Relaxed crystal structures

CdAlBiTe (Pmm2), relaxed in r2SCAN:
{"group": "Pmm2", "cell": {"a": 4.518, "b": 4.582, "c": 6.517}, "sites": [["Cd", "1a", 0, 0, 0], ["Al", "1d", 0.5, 0.5, 0.4848], ["Bi", "1b", 0, 0.5, 0.2544], ["Te", "1c", 0.5, 0, 0.7224]]}
